Relaxed crystal structures

TlGe3SbTe5 (R3m), relaxed in HSE06:
{"group": "R3m", "cell": {"a": 4.268, "c": 56.786}, "sites": [["Tl", "3a", 0, 0, 0], ["Ge", "3a", 0, 0, 0.1947], ["Ge", "3a", 0, 0, 0.4035], ["Ge", "3a", 0, 0, 0.7989], ["Sb", "3a", 0, 0, 0.5948], ["Te", "3a", 0, 0, 0.107], ["Te", "3a", 0, 0, 0.2942], ["Te", "3a", 0, 0, 0.5026], ["Te", "3a", 0, 0, 0.7119], ["Te", "3a", 0, 0, 0.8973]]}

TlGe3SbTe5 (Cm), relaxed in HSE06:
{"group": "Cm", "cell": {"a": 15.278, "b": 4.249, "c": 11.08, "beta": 121.53}, "sites": [["Tl", "2a", 0, 0, 0.01], ["Sb", "2a", 0.8094, 0, 0.2308], ["Ge", "2a", 0.5913, 0, 0.4313], ["Ge", "2a", 0.3734, 0, 0.6072], ["Ge", "2a", 0.2118, 0, 0.851], ["Te", "2a", 0.0126, 0, 0.5136], ["Te", "2a", 0.7906, 0, 0.6846], ["Te", "2a", 0.6238, 0, 0.9121], ["Te", "2a", 0.3959, 0, 0.1211], ["Te", "2a", 0.2164, 0, 0.3255]]}
